Relaxed crystal structures

CaZn4Al (Cmmm), relaxed in r2SCAN:
{"group": "Cmmm", "cell": {"a": 5.342, "b": 9.339, "c": 4.178}, "sites": [["Ca", "2a", 0, 0, 0], ["Al", "2c", 0.5, 0, 0.5], ["Zn", "4i", 0, 0.3288, 0], ["Zn", "4f", 0.25, 0.25, 0.5]]}

CaMgCd4 (F-43m), relaxed in r2SCAN:
{"group": "F-43m", "cell": {"a": 8.272}, "sites": [["Ca", "4a", 0, 0, 0], ["Mg", "4c", 0.25, 0.25, 0.25], ["Cd", "16e", 0.6251, 0.6251, 0.6251]]}

CaMgCd4 (P6/mmm), relaxed in r2SCAN:
{"group": "P6/mmm", "cell": {"a": 4.881, "c": 6.913}, "sites": [["Ca", "1a", 0, 0, 0], ["Mg", "1b", 0, 0, 0.5], ["Cd", "4h", "1/3", "2/3", 0.2689]]}

CaCdTl4 (Cmmm), relaxed in PBEsol:
{"group": "Cmmm", "cell": {"a": 4.816, "b": 13.46, "c": 4.945}, "sites": [["Ca", "2a", 0, 0, 0], ["Cd", "2c", 0.5, 0, 0.5], ["Tl", "4i", 0, 0.3303, 0], ["Tl", "4j", 0, 0.1647, 0.5]]}

CaMgCd4 (F-43m), relaxed in PBEsol:
{"group": "F-43m", "cell": {"a": 8.195}, "sites": [["Ca", "4a", 0, 0, 0], ["Mg", "4c", 0.25, 0.25, 0.25], ["Cd", "16e", 0.6251, 0.6251, 0.6251]]}

CaMg4Hg (Cmmm), relaxed in PBEsol:
{"group": "Cmmm", "cell": {"a": 4.17, "b": 14.335, "c": 4.775}, "sites": [["Ca", "2a", 0, 0, 0], ["Hg", "2c", 0.5, 0, 0.5], ["Mg", "4i", 0, 0.3238, 0], ["Mg", "4j", 0, 0.1641, 0.5]]}

CaMg4Hg (Cmcm), relaxed in r2SCAN:
{"group": "Cmcm", "cell": {"a": 4.029, "b": 17.859, "c": 8.363}, "sites": [["Ca", "4c", 0, 0.1163, 0.25], ["Hg", "4c", 0, 0.7519, 0.25], ["Mg", "8f", 0, 0.3181, 0.0562], ["Mg", "4c", 0, 0.9209, 0.25], ["Mg", "4b", 0, 0.5, 0]]}
